Relaxed structures from a DFT study of these cases:
- bis(ethylbenzene)molybdenum adsorbed on amorphous Ta2O5 with 4.7 OH per nm²
- the reaction O-H* + Mo(PhEt)2 → O-Mo(PhEt)(PhEt·H)* (Mo(PhEt)2 = bis(ethylbenzene)molybdenum) on amorphous Ta2O5 with 4.7 OH per nm²
- the reaction Mo(PhEt)2 → Mo(PhEt)* + PhEt (Mo(PhEt)2 = bis(ethylbenzene)molybdenum) on amorphous Ta2O5 with 4.7 OH per nm²

They can include metastable forms and reference structures, such as a clean host or a free molecule. Learned potentials proposed many of the starting structures, and made any amorphous part.

A slab (C16H32MoO66Ta24), relaxed in r2SCAN+rVV10 with the first 49 atoms held:
139
Lattice="11.1278 0 0 -0.443 11.4116 0 0 0 35" pbc="T T F"
H 3.724 9.519 6
H 2.882 7.387 6.176
O 2.842 9.295 6.318
O 2.924 6.495 6.567
H 0.595 9.244 6.573
H 1.854 0.684 7.546
O 0.745 9.534 7.479
H 6.773 5.905 7.679
O 9.882 7.999 7.74
O 7.698 6.181 7.752
O 4.599 10.292 7.785
O 2.536 0.328 8.125
O 4.84 5.154 8.054
Ta 2.679 9.712 8.248
Ta 3.183 6.081 8.387
O 7.596 0.341 8.471
O 9.711 10.951 8.577
H 5.228 4.592 8.747
O 1.61 5.16 8.701
O 10.525 2.332 8.774
O 10.202 5.142 8.752
Ta 9.133 6.652 8.841
O 3.209 7.957 8.753
Ta 5.841 0.005 9.033
O 1.934 2.64 8.963
Ta 10.502 9.309 9.037
O 4.866 1.625 9.154
Ta 9.224 1.087 9.33
Ta 0.372 3.85 9.551
O 7.918 2.576 9.663
O 1.227 9.526 9.707
Ta 3.028 1.444 9.814
O 8.508 8.423 9.819
O 3.427 10.754 9.916
O -0.254 7.551 10.128
O 3.652 5.792 10.381
O 8.093 5.994 10.474
O 5.946 4.169 10.618
O 5.814 10.594 10.649
Ta 7.89 4.029 10.814
O 9.86 3.814 10.904
O 9.649 0.663 11.041
O 5.704 8.032 10.97
O 10.435 9.963 11.014
O 1.763 1.004 11.234
O 3.557 2.826 11.165
O 1.224 3.877 11.188
Ta 7.494 7.897 11.373
O 2.809 8.551 11.393
Ta 0.81 8.425 11.545
Ta 4.328 4.615 11.553
Ta 4.379 9.51 11.609
Ta -0.211 11.404 12.216
O 1.221 6.756 12.398
O 7.707 9.406 12.459
O 3.769 11.211 12.499
O -0.042 2.033 12.563
O 8.01 3.506 12.588
Ta 1.95 2.72 12.712
O 10.205 8.095 12.712
O 0.987 9.98 12.729
O 2.919 4.598 12.946
O 5.365 5.531 12.889
Ta 10.038 3.593 12.981
O 9.961 5.431 12.998
O 7.692 6.824 13
O 4.812 9.005 13.348
O 3.562 2.287 13.689
O 9.687 11.12 13.686
O 1.625 0.868 13.759
O 0.796 3.92 13.848
Ta 1.743 5.84 14.015
Ta 3.477 0.372 14.067
Ta 9.654 7.023 14.085
O 3.052 7.169 14.222
Ta 8.188 10.156 14.16
O 6.659 11.262 14.215
Ta 6.472 5.977 14.331
O 9.412 3.19 14.763
O 0.155 6.672 14.918
O 8.651 8.483 14.953
O 2.88 10.074 15.008
Ta 3.986 8.539 15.149
O 8.323 5.691 15.158
O 6.267 4.315 15.269
O 5.651 7.274 15.277
O 4.824 0.792 15.446
H 0.595 1.097 15.794
O 2.367 5.269 15.805
Ta 8.01 3.796 15.863
Ta 6.536 0.346 16.046
H 0.444 10.033 16.03
O 7.928 10.727 16.15
O 7.367 2.045 16.185
O 5.357 9.718 16.186
H 1.984 4.516 16.262
C 0.149 0.58 16.633
H 6.02 9.147 16.593
H 2.959 6.892 16.763
O 3.312 7.802 16.774
C -0.141 10.587 16.756
H 3.16 2.467 16.887
H 8.474 10.476 16.912
H 3.735 0.11 17.349
H 10.489 2.387 17.521
C 10.556 1.306 17.608
O 8.492 4.234 17.634
H 4.677 4.24 17.687
C 10.378 9.915 17.85
O 6.379 0.241 17.959
C 3.152 2.723 17.952
H 10.494 8.843 17.958
H 2.344 3.446 18.113
H 5.307 2.656 18.179
C 3.265 0.206 18.318
C 4.491 3.368 18.318
H 8.477 3.617 18.375
H 5.392 11.045 18.467
Mo 1.035 0.118 18.677
C 9.939 0.656 18.714
H 2.833 9.48 18.687
C 2.851 1.492 18.759
C 9.626 10.652 18.814
C 2.556 10.453 19.081
H 8.122 1.633 19.212
H 4.496 3.686 19.364
H 9.176 10.125 19.646
C 9.107 1.468 19.673
H 9.597 2.443 19.788
C 2.177 1.586 20.008
C 1.869 10.565 20.316
H 1.844 2.558 20.358
C 1.911 0.429 20.78
H 1.648 9.679 20.898
C 8.898 0.848 21.047
H 7.837 11.363 20.989
H 9.856 0.575 21.495
H 1.381 0.52 21.721
H 8.392 1.549 21.712

A slab (C16H32MoO66Ta24), relaxed in r2SCAN+rVV10 with the first 49 atoms held:
139
Lattice="11.1278 0 0 -0.443 11.4116 0 0 0 35" pbc="T T F"
H 3.724 9.519 6
H 2.882 7.387 6.176
O 2.842 9.295 6.318
O 2.924 6.495 6.567
H 0.595 9.244 6.573
H 1.854 0.684 7.546
O 0.745 9.534 7.479
H 6.773 5.905 7.679
O 9.882 7.999 7.74
O 7.698 6.181 7.752
O 4.599 10.292 7.785
O 2.536 0.328 8.125
O 4.84 5.154 8.054
Ta 2.679 9.712 8.248
Ta 3.183 6.081 8.387
O 7.596 0.341 8.471
O 9.711 10.951 8.577
H 5.228 4.592 8.747
O 1.61 5.16 8.701
O 10.525 2.332 8.774
O 10.202 5.142 8.752
Ta 9.133 6.652 8.841
O 3.209 7.957 8.753
Ta 5.841 0.005 9.033
O 1.934 2.64 8.963
Ta 10.502 9.309 9.037
O 4.866 1.625 9.154
Ta 9.224 1.087 9.33
Ta 0.372 3.85 9.551
O 7.918 2.576 9.663
O 1.227 9.526 9.707
Ta 3.028 1.444 9.814
O 8.508 8.423 9.819
O 3.427 10.754 9.916
O -0.254 7.551 10.128
O 3.652 5.792 10.381
O 8.093 5.994 10.474
O 5.946 4.169 10.618
O 5.814 10.594 10.649
Ta 7.89 4.029 10.814
O 9.86 3.814 10.904
O 9.649 0.663 11.041
O 5.704 8.032 10.97
O 10.435 9.963 11.014
O 1.763 1.004 11.234
O 3.557 2.826 11.165
O 1.224 3.877 11.188
Ta 7.494 7.897 11.373
O 2.809 8.551 11.393
Ta 4.323 4.608 11.55
Ta 0.803 8.423 11.554
Ta 4.369 9.529 11.583
Ta -0.218 11.401 12.228
O 1.248 6.77 12.432
O 7.704 9.393 12.482
O 3.782 11.197 12.509
O -0.037 2.028 12.561
O 8.004 3.52 12.591
Ta 1.955 2.716 12.715
O 10.215 8.077 12.721
O 0.985 9.981 12.725
O 5.38 5.491 12.88
Ta 10.035 3.58 12.983
O 2.915 4.603 12.95
O 9.988 5.417 12.996
O 7.713 6.805 12.988
O 4.862 9.013 13.33
O 3.582 2.288 13.658
O 9.671 11.109 13.686
O 1.632 0.873 13.777
O 0.797 3.908 13.861
Ta 1.729 5.818 14.039
Ta 3.483 0.381 14.082
Ta 9.643 7.001 14.089
Ta 8.175 10.144 14.191
Ta 6.505 5.919 14.312
O 3.027 7.164 14.316
O 6.634 11.223 14.284
O 9.387 3.125 14.741
O 0.141 6.644 14.931
O 2.888 10.042 14.93
O 8.663 8.475 14.967
O 8.345 5.642 15.146
Ta 4.056 8.556 15.056
O 5.683 7.241 15.195
O 6.271 4.291 15.313
O 4.777 0.788 15.505
O 2.37 5.263 15.833
Ta 8.007 3.72 15.875
Ta 6.478 0.278 16.119
O 7.33 2.002 16.242
O 5.34 9.694 16.198
O 8.004 10.762 16.191
H 1.982 4.516 16.296
H 3.15 6.938 16.786
H 0.734 9.422 16.795
O 3.543 7.829 16.858
H 8.387 10.292 16.937
H 5.434 9.262 17.108
H 0.621 6.696 17.309
H 9.83 8.288 17.282
H 2.387 11.192 17.324
H 6.208 6.444 17.434
O 8.602 4.191 17.602
C 1.279 9.397 17.732
H 4.395 4.817 17.764
H 9.317 6.693 17.829
O 6.328 0.095 18.01
H 7.181 8.636 18.033
C 2.217 10.383 18.027
C 9.94 7.554 18.083
C 0.273 7.144 18.246
H 8.517 3.683 18.412
C 6.005 6.857 18.416
H 5.523 10.743 18.5
C 1.169 8.3 18.594
C 6.468 8.163 18.702
H 6.333 3.742 18.937
C 4.485 4.865 18.855
Mo 4.235 8.226 18.926
H 4.893 2.73 19.036
H 0.358 6.376 19.02
H 9.551 7.993 19.005
C 5.063 6.198 19.24
C 2.965 10.369 19.208
C 5.323 3.684 19.348
H 3.47 4.788 19.259
H 3.582 11.227 19.452
C 1.92 8.267 19.779
C 6.121 8.777 19.96
C 2.772 9.344 20.179
H 6.536 9.742 20.232
H 5.407 3.687 20.437
C 4.76 6.815 20.507
H 1.74 7.455 20.477
C 5.363 8.035 20.894
H 4.055 6.328 21.174
H 3.03 9.497 21.22
H 5.101 8.483 21.846

A slab (C16H32MoO66Ta24), relaxed in r2SCAN+rVV10 with the first 49 atoms held:
139
Lattice="11.1278 0 0 -0.443 11.4116 0 0 0 35" pbc="T T F"
H 3.724 9.519 6
H 2.882 7.387 6.176
O 2.842 9.295 6.318
O 2.924 6.495 6.567
H 0.595 9.244 6.573
H 1.854 0.684 7.546
O 0.745 9.534 7.479
H 6.773 5.905 7.679
O 9.882 7.999 7.74
O 7.698 6.181 7.752
O 4.599 10.292 7.785
O 2.536 0.328 8.125
O 4.84 5.154 8.054
Ta 2.679 9.712 8.248
Ta 3.183 6.081 8.387
O 7.596 0.341 8.471
O 9.711 10.951 8.577
H 5.228 4.592 8.747
O 1.61 5.16 8.701
O 10.525 2.332 8.774
O 10.202 5.142 8.752
Ta 9.133 6.652 8.841
O 3.209 7.957 8.753
Ta 5.841 0.005 9.033
O 1.934 2.64 8.963
Ta 10.502 9.309 9.037
O 4.866 1.625 9.154
Ta 9.224 1.087 9.33
Ta 0.372 3.85 9.551
O 7.918 2.576 9.663
O 1.227 9.526 9.707
Ta 3.028 1.444 9.814
O 8.508 8.423 9.819
O 3.427 10.754 9.916
O -0.254 7.551 10.128
O 3.652 5.792 10.381
O 8.093 5.994 10.474
O 5.946 4.169 10.618
O 5.814 10.594 10.649
Ta 7.89 4.029 10.814
O 9.86 3.814 10.904
O 9.649 0.663 11.041
O 5.704 8.032 10.97
O 10.435 9.963 11.014
O 1.763 1.004 11.234
O 3.557 2.826 11.165
O 1.224 3.877 11.188
Ta 7.494 7.897 11.373
O 2.809 8.551 11.393
Ta 0.808 8.426 11.543
Ta 4.328 4.615 11.552
Ta 4.376 9.518 11.611
Ta -0.21 11.401 12.221
O 1.223 6.761 12.41
O 7.687 9.414 12.457
O 3.772 11.197 12.532
O -0.038 2.026 12.568
O 8.009 3.501 12.586
Ta 1.959 2.711 12.715
O 10.196 8.087 12.687
O 0.98 9.975 12.73
O 5.364 5.543 12.874
Ta 10.037 3.582 12.983
O 2.922 4.59 12.953
O 9.966 5.422 12.977
O 7.695 6.818 12.987
O 4.837 9 13.35
O 3.576 2.278 13.68
O 9.686 11.113 13.693
O 1.63 0.864 13.778
O 0.796 3.917 13.846
Ta 1.735 5.825 14.015
Ta 3.479 0.372 14.105
Ta 9.646 7.008 14.055
O 3.067 7.136 14.221
Ta 8.177 10.157 14.159
Ta 6.477 5.972 14.321
O 6.64 11.274 14.25
O 9.405 3.195 14.762
O 0.139 6.659 14.91
O 8.655 8.48 14.918
O 2.863 10.035 14.972
O 8.316 5.688 15.144
Ta 3.998 8.52 15.119
O 6.253 4.303 15.24
O 5.667 7.267 15.273
O 4.782 0.765 15.536
O 2.324 5.288 15.831
Ta 7.974 3.764 15.854
Ta 6.518 0.293 16.075
O 7.978 10.71 16.135
O 7.349 2.019 16.174
O 5.305 9.718 16.22
H 10.629 11.022 16.204
H 1.865 4.602 16.323
H 3.023 6.863 16.734
O 3.347 7.786 16.769
H 8.448 10.268 16.884
H 10.001 7.052 16.964
H 5.64 9.266 17.002
H 7.775 8.176 17.082
H 1.396 9.637 17.05
C -0.31 10.962 17.27
O 8.453 4.253 17.607
C 0.776 10.192 17.746
H 9.64 0.89 17.808
H -0.127 4.684 17.931
H 8.654 5.149 17.91
C 9.618 7.408 17.913
O 6.602 0.105 17.985
C 8.367 8.075 17.986
H 1.13 6.811 18.111
C 10.452 0.275 18.18
H 3.694 10.608 18.501
H 6.939 11.354 18.524
Mo 10.021 9.447 18.839
H 1.336 4.421 18.887
C 0.376 4.942 18.866
C 0.577 6.454 18.985
H 2.442 8.519 18.996
C 10.409 7.211 19.079
C 1.067 10.137 19.131
C 7.912 8.595 19.221
H 6.957 9.108 19.281
C 3.523 10.286 19.529
C 10.717 0.212 19.565
C 2.281 9.401 19.617
H 10.893 4.552 19.684
H 1.187 6.678 19.863
H 4.411 9.742 19.859
C 0.232 10.847 20.034
H 3.426 11.183 20.145
H 10.103 0.768 20.263
C 9.927 7.723 20.312
C 8.701 8.432 20.387
H 2.121 9.068 20.647
H 0.437 10.791 21.097
H 10.538 7.615 21.201
H 8.364 8.834 21.335

A slab (C16H32MoO66Ta24), relaxed in r2SCAN+rVV10 with the first 49 atoms held:
139
Lattice="11.1278 0 0 -0.443 11.4116 0 0 0 35" pbc="T T F"
H 3.724 9.519 6
H 2.882 7.387 6.176
O 2.842 9.295 6.318
O 2.924 6.495 6.567
H 0.595 9.244 6.573
H 1.854 0.684 7.546
O 0.745 9.534 7.479
H 6.773 5.905 7.679
O 9.882 7.999 7.74
O 7.698 6.181 7.752
O 4.599 10.292 7.785
O 2.536 0.328 8.125
O 4.84 5.154 8.054
Ta 2.679 9.712 8.248
Ta 3.183 6.081 8.387
O 7.596 0.341 8.471
O 9.711 10.951 8.577
H 5.228 4.592 8.747
O 1.61 5.16 8.701
O 10.525 2.332 8.774
O 10.202 5.142 8.752
Ta 9.133 6.652 8.841
O 3.209 7.957 8.753
Ta 5.841 0.005 9.033
O 1.934 2.64 8.963
Ta 10.502 9.309 9.037
O 4.866 1.625 9.154
Ta 9.224 1.087 9.33
Ta 0.372 3.85 9.551
O 7.918 2.576 9.663
O 1.227 9.526 9.707
Ta 3.028 1.444 9.814
O 8.508 8.423 9.819
O 3.427 10.754 9.916
O -0.254 7.551 10.128
O 3.652 5.792 10.381
O 8.093 5.994 10.474
O 5.946 4.169 10.618
O 5.814 10.594 10.649
Ta 7.89 4.029 10.814
O 9.86 3.814 10.904
O 9.649 0.663 11.041
O 5.704 8.032 10.97
O 10.435 9.963 11.014
O 1.763 1.004 11.234
O 3.557 2.826 11.165
O 1.224 3.877 11.188
Ta 7.494 7.897 11.373
O 2.809 8.551 11.393
Ta 4.325 4.608 11.551
Ta 0.801 8.429 11.55
Ta 4.369 9.529 11.584
Ta -0.225 11.403 12.232
O 1.237 6.768 12.423
O 7.702 9.392 12.481
O 3.772 11.187 12.517
O -0.041 2.028 12.559
O 8.005 3.518 12.591
Ta 1.956 2.709 12.714
O 10.212 8.083 12.714
O 0.982 9.983 12.724
O 5.382 5.493 12.882
Ta 10.037 3.583 12.985
O 2.922 4.591 12.956
O 9.988 5.42 12.984
O 7.714 6.804 12.984
O 4.872 9.016 13.331
O 3.574 2.266 13.655
O 9.661 11.108 13.688
O 1.617 0.867 13.779
O 0.799 3.913 13.855
Ta 1.731 5.819 14.019
Ta 3.465 0.359 14.091
Ta 9.648 7 14.081
O 3.07 7.137 14.238
Ta 8.172 10.133 14.196
Ta 6.509 5.926 14.315
O 6.609 11.189 14.286
O 9.399 3.143 14.748
O 0.146 6.647 14.92
O 2.862 10.01 14.927
Ta 4.054 8.529 15.042
O 8.662 8.466 14.963
O 8.35 5.644 15.136
O 5.704 7.261 15.201
O 6.271 4.302 15.315
O 4.759 0.78 15.502
Ta 8.007 3.729 15.876
O 2.339 5.328 15.85
Ta 6.472 0.28 16.106
O 7.322 2.003 16.186
O 5.274 9.713 16.227
O 7.98 10.733 16.193
H 1.815 4.736 16.397
H 3.071 6.844 16.672
O 3.469 7.739 16.774
H 8.331 10.222 16.928
H 1.701 9.81 17.098
H 0.7 7.447 17.232
H 5.099 9.476 17.181
H 5.683 6.851 17.518
H 10.233 9.336 17.5
O 8.589 4.171 17.609
H 9.4 7.775 17.619
O 6.353 0.147 18
H 3.896 5.058 18.028
C 10.129 8.428 18.104
H 3.377 11.341 18.068
C 0.363 7.74 18.231
C 1.941 9.726 18.152
H 6.771 8.912 18.252
H 8.368 3.771 18.453
C 5.542 7.188 18.537
H 5.676 10.803 18.566
H 6.094 4.151 18.746
C 2.962 10.543 18.667
H 0.262 6.821 18.815
Mo 3.657 8.4 18.924
C 1.394 8.621 18.873
C 6.109 8.43 18.966
H 4.802 3.001 19.107
C 4.181 5.095 19.085
H 9.739 8.714 19.084
C 5.203 3.986 19.356
C 4.723 6.455 19.422
H 3.274 4.915 19.67
C 3.419 10.317 20.016
C 1.829 8.437 20.206
H 5.508 3.983 20.404
C 6.45 8.544 20.392
H 4.191 10.938 20.452
C 4.525 7.141 20.667
H 7.334 9.09 20.702
H 1.447 7.6 20.776
C 2.785 9.327 20.795
C 5.666 7.874 21.249
H 3.81 6.7 21.355
H 3.136 9.147 21.802
H 5.861 7.824 22.314

A slab (C16H32MoO66Ta24), relaxed in r2SCAN+rVV10 with the first 49 atoms held:
139
Lattice="11.1278 0 0 -0.443 11.4116 0 0 0 35" pbc="T T F"
H 3.724 9.519 6
H 2.882 7.387 6.176
O 2.842 9.295 6.318
O 2.924 6.495 6.567
H 0.595 9.244 6.573
H 1.854 0.684 7.546
O 0.745 9.534 7.479
H 6.773 5.905 7.679
O 9.882 7.999 7.74
O 7.698 6.181 7.752
O 4.599 10.292 7.785
O 2.536 0.328 8.125
O 4.84 5.154 8.054
Ta 2.679 9.712 8.248
Ta 3.183 6.081 8.387
O 7.596 0.341 8.471
O 9.711 10.951 8.577
H 5.228 4.592 8.747
O 1.61 5.16 8.701
O 10.525 2.332 8.774
O 10.202 5.142 8.752
Ta 9.133 6.652 8.841
O 3.209 7.957 8.753
Ta 5.841 0.005 9.033
O 1.934 2.64 8.963
Ta 10.502 9.309 9.037
O 4.866 1.625 9.154
Ta 9.224 1.087 9.33
Ta 0.372 3.85 9.551
O 7.918 2.576 9.663
O 1.227 9.526 9.707
Ta 3.028 1.444 9.814
O 8.508 8.423 9.819
O 3.427 10.754 9.916
O -0.254 7.551 10.128
O 3.652 5.792 10.381
O 8.093 5.994 10.474
O 5.946 4.169 10.618
O 5.814 10.594 10.649
Ta 7.89 4.029 10.814
O 9.86 3.814 10.904
O 9.649 0.663 11.041
O 5.704 8.032 10.97
O 10.435 9.963 11.014
O 1.763 1.004 11.234
O 3.557 2.826 11.165
O 1.224 3.877 11.188
Ta 7.494 7.897 11.373
O 2.809 8.551 11.393
Ta 0.811 8.425 11.545
Ta 4.327 4.613 11.553
Ta 4.379 9.511 11.61
Ta -0.21 11.403 12.218
O 1.22 6.754 12.397
O 7.704 9.403 12.465
O 3.771 11.21 12.503
O -0.04 2.031 12.565
O 8.012 3.506 12.586
Ta 1.952 2.718 12.714
O 10.206 8.096 12.711
O 0.986 9.979 12.731
O 2.917 4.6 12.944
O 5.369 5.521 12.891
Ta 10.041 3.594 12.974
O 9.964 5.432 12.998
O 7.695 6.82 12.999
O 4.817 9 13.345
O 3.567 2.292 13.688
O 9.684 11.121 13.684
O 1.631 0.869 13.769
O 0.796 3.919 13.849
Ta 1.742 5.84 14.016
Ta 3.485 0.378 14.073
Ta 9.655 7.024 14.084
O 3.046 7.173 14.221
Ta 8.186 10.159 14.165
O 6.67 11.276 14.224
Ta 6.483 5.968 14.328
O 9.406 3.189 14.755
O 0.154 6.671 14.924
O 8.652 8.481 14.954
O 2.893 10.075 15.005
Ta 3.993 8.538 15.145
O 8.329 5.696 15.168
O 6.29 4.297 15.262
O 5.655 7.259 15.274
O 4.84 0.797 15.444
O 2.379 5.261 15.797
H 0.493 10.348 15.79
Ta 8.021 3.781 15.873
H 0.409 1.379 15.951
Ta 6.545 0.346 16.066
O 7.388 2.038 16.242
H 2.05 4.472 16.235
O 5.369 9.71 16.169
O 7.925 10.714 16.16
H 6.028 9.143 16.587
C -0.106 10.726 16.611
C 0.045 0.698 16.712
H 3.165 2.381 16.815
H 2.983 6.884 16.765
O 3.331 7.796 16.774
H 8.474 10.463 16.921
H 3.755 0.027 17.322
H 10.765 8.777 17.534
H 4.609 4.214 17.614
O 8.579 4.257 17.617
C 10.541 9.836 17.605
C 10.421 1.191 17.807
H 10.223 2.254 17.893
C 3.128 2.655 17.874
H 8.769 5.151 17.912
O 6.345 0.207 17.965
H 2.292 3.352 18.007
H 5.28 2.663 18.155
C 3.277 0.138 18.284
C 4.437 3.349 18.258
H 5.332 11.032 18.47
Mo 1.057 0.031 18.639
C 2.845 1.43 18.699
H 2.886 9.423 18.71
C 9.762 10.336 18.692
C 9.923 0.319 18.816
C 2.589 10.4 19.078
H 4.407 3.687 19.296
H 8.072 1.067 19.528
H 9.413 9.647 19.452
C 9.078 0.887 19.925
C 2.169 1.541 19.944
H 9.486 1.869 20.181
H 1.823 2.516 20.272
C 1.889 10.53 20.303
C 1.907 0.399 20.737
H 1.679 9.654 20.905
H 7.99 10.512 20.987
C 8.982 0.025 21.175
H 9.533 11.169 21.542
H 1.375 0.506 21.675
H 8.455 0.558 21.967

A slab (C16H32MoO66Ta24), relaxed in r2SCAN+rVV10 with the first 49 atoms held:
139
Lattice="11.1278 0 0 -0.443 11.4116 0 0 0 35" pbc="T T F"
H 3.724 9.519 6
H 2.882 7.387 6.176
O 2.842 9.295 6.318
O 2.924 6.495 6.567
H 0.595 9.244 6.573
H 1.854 0.684 7.546
O 0.745 9.534 7.479
H 6.773 5.905 7.679
O 9.882 7.999 7.74
O 7.698 6.181 7.752
O 4.599 10.292 7.785
O 2.536 0.328 8.125
O 4.84 5.154 8.054
Ta 2.679 9.712 8.248
Ta 3.183 6.081 8.387
O 7.596 0.341 8.471
O 9.711 10.951 8.577
H 5.228 4.592 8.747
O 1.61 5.16 8.701
O 10.525 2.332 8.774
O 10.202 5.142 8.752
Ta 9.133 6.652 8.841
O 3.209 7.957 8.753
Ta 5.841 0.005 9.033
O 1.934 2.64 8.963
Ta 10.502 9.309 9.037
O 4.866 1.625 9.154
Ta 9.224 1.087 9.33
Ta 0.372 3.85 9.551
O 7.918 2.576 9.663
O 1.227 9.526 9.707
Ta 3.028 1.444 9.814
O 8.508 8.423 9.819
O 3.427 10.754 9.916
O -0.254 7.551 10.128
O 3.652 5.792 10.381
O 8.093 5.994 10.474
O 5.946 4.169 10.618
O 5.814 10.594 10.649
Ta 7.89 4.029 10.814
O 9.86 3.814 10.904
O 9.649 0.663 11.041
O 5.704 8.032 10.97
O 10.435 9.963 11.014
O 1.763 1.004 11.234
O 3.557 2.826 11.165
O 1.224 3.877 11.188
Ta 7.494 7.897 11.373
O 2.809 8.551 11.393
Ta 4.324 4.607 11.546
Ta 0.802 8.43 11.551
Ta 4.369 9.529 11.583
Ta -0.227 11.405 12.233
O 1.241 6.763 12.421
O 7.707 9.385 12.489
O 3.767 11.19 12.513
O -0.044 2.032 12.565
O 8.005 3.527 12.596
Ta 1.955 2.708 12.717
O 10.226 8.083 12.729
O 0.985 9.986 12.721
O 5.384 5.505 12.861
Ta 10.031 3.584 12.999
O 2.928 4.587 12.957
O 10.002 5.42 12.994
O 7.734 6.802 12.974
O 4.867 9.022 13.329
O 3.571 2.26 13.665
O 9.659 11.109 13.688
O 1.614 0.862 13.778
O 0.807 3.91 13.861
Ta 1.734 5.818 14.013
Ta 3.462 0.35 14.089
Ta 9.66 7.001 14.097
O 3.074 7.138 14.229
Ta 8.172 10.132 14.203
Ta 6.524 5.929 14.283
O 6.621 11.187 14.293
O 9.401 3.165 14.772
O 0.159 6.643 14.935
O 2.87 10.002 14.929
Ta 4.059 8.524 15.044
O 8.678 8.466 14.981
O 8.342 5.655 15.129
O 5.726 7.268 15.164
O 6.276 4.284 15.271
O 4.77 0.753 15.5
O 2.38 5.325 15.838
Ta 7.982 3.733 15.885
Ta 6.473 0.276 16.131
O 7.326 1.984 16.194
O 5.298 9.676 16.227
O 7.976 10.734 16.206
H 1.874 4.728 16.397
H 3.123 6.766 16.587
O 3.526 7.656 16.757
H 8.352 10.277 16.963
H 5.466 9.209 17.082
H 5.998 6.007 17.178
H 1.785 9.976 17.278
O 8.492 4.232 17.619
H 4.308 4.351 17.611
H 1.149 7.668 17.631
H 7.048 8.191 17.756
O 6.34 0.125 18.015
H 3.186 0.669 18.094
H 8.039 4.893 18.164
C 5.955 6.361 18.199
C 2.269 10.012 18.249
C 6.418 7.681 18.479
H 5.327 11.038 18.616
H 6.301 3.235 18.715
C 4.445 4.379 18.697
C 1.336 7.686 18.707
C 2.791 11.189 18.711
H 4.856 2.248 18.813
Mo 4.245 7.71 18.864
H 1.777 6.705 18.961
C 2.313 8.804 19.019
C 5.296 3.189 19.139
H 3.449 4.3 19.147
C 5.055 5.695 19.081
H 10.445 7.038 19.201
H 10.68 8.795 19.217
C 0.015 7.836 19.463
C 6.173 8.25 19.778
H 6.547 9.237 20.022
C 3.373 11.256 20.008
H 5.401 3.164 20.226
C 2.928 8.875 20.331
H 4.183 0.789 20.391
C 4.864 6.261 20.388
H 0.169 7.815 20.543
C 5.485 7.481 20.749
C 3.417 10.135 20.791
H 4.207 5.76 21.09
H 2.658 8.137 21.082
H 5.255 7.926 21.709
H 3.798 10.203 21.805

A slab (H12O66Ta24), relaxed in r2SCAN+rVV10 with the first 49 atoms held:
102
Lattice="11.1278 0 0 -0.443 11.4116 0 0 0 35" pbc="T T F"
H 3.724 9.519 6
H 2.882 7.387 6.176
O 2.842 9.295 6.318
O 2.924 6.495 6.567
H 0.595 9.244 6.573
H 1.854 0.684 7.546
O 0.745 9.534 7.479
H 6.773 5.905 7.679
O 9.882 7.999 7.74
O 7.698 6.181 7.752
O 4.599 10.292 7.785
O 2.536 0.328 8.125
O 4.84 5.154 8.054
Ta 2.679 9.712 8.248
Ta 3.183 6.081 8.387
O 7.596 0.341 8.471
O 9.711 10.951 8.577
H 5.228 4.592 8.747
O 1.61 5.16 8.701
O 10.525 2.332 8.774
O 10.202 5.142 8.752
Ta 9.133 6.652 8.841
O 3.209 7.957 8.753
Ta 5.841 0.005 9.033
O 1.934 2.64 8.963
Ta 10.502 9.309 9.037
O 4.866 1.625 9.154
Ta 9.224 1.087 9.33
Ta 0.372 3.85 9.551
O 7.918 2.576 9.663
O 1.227 9.526 9.707
Ta 3.028 1.444 9.814
O 8.508 8.423 9.819
O 3.427 10.754 9.916
O -0.254 7.551 10.128
O 3.652 5.792 10.381
O 8.093 5.994 10.474
O 5.946 4.169 10.618
O 5.814 10.594 10.649
Ta 7.89 4.029 10.814
O 9.86 3.814 10.904
O 9.649 0.663 11.041
O 5.704 8.032 10.97
O 10.435 9.963 11.014
O 1.763 1.004 11.234
O 3.557 2.826 11.165
O 1.224 3.877 11.188
Ta 7.494 7.897 11.373
O 2.809 8.551 11.393
Ta 0.81 8.424 11.547
Ta 4.326 4.612 11.551
Ta 4.376 9.52 11.61
Ta -0.208 11.404 12.216
O 1.224 6.758 12.407
O 7.701 9.401 12.475
O 3.764 11.206 12.507
O -0.046 2.029 12.557
O 8.005 3.505 12.584
Ta 1.95 2.717 12.716
O 10.21 8.094 12.72
O 0.995 9.984 12.719
O 2.917 4.601 12.948
O 5.371 5.524 12.88
Ta 10.037 3.586 12.975
O 9.957 5.426 12.991
O 7.701 6.821 12.999
O 4.843 9.022 13.352
O 3.56 2.284 13.676
O 9.698 11.104 13.692
O 1.615 0.872 13.769
O 0.787 3.92 13.845
Ta 1.744 5.833 14.022
Ta 3.46 0.365 14.079
Ta 9.653 7.009 14.083
O 3.04 7.181 14.238
Ta 8.204 10.145 14.172
O 6.69 11.289 14.247
Ta 6.488 5.957 14.32
O 9.38 3.153 14.742
O 0.146 6.64 14.924
O 8.674 8.481 14.972
O 2.882 10.056 14.977
Ta 4.011 8.534 15.132
O 6.275 4.284 15.249
O 8.327 5.674 15.165
O 5.664 7.259 15.244
O 4.801 0.801 15.459
O 2.38 5.259 15.802
Ta 7.996 3.748 15.861
Ta 6.503 0.315 16.049
O 5.337 9.75 16.226
O 8.012 10.754 16.161
O 7.335 2.022 16.275
H 2.001 4.507 16.262
H 3.07 6.905 16.815
O 3.41 7.817 16.792
H 8.316 10.214 16.894
H 5.497 9.406 17.113
O 8.555 4.22 17.604
H 8.825 5.102 17.873
O 6.44 0.075 17.978
H 6.907 0.681 18.559
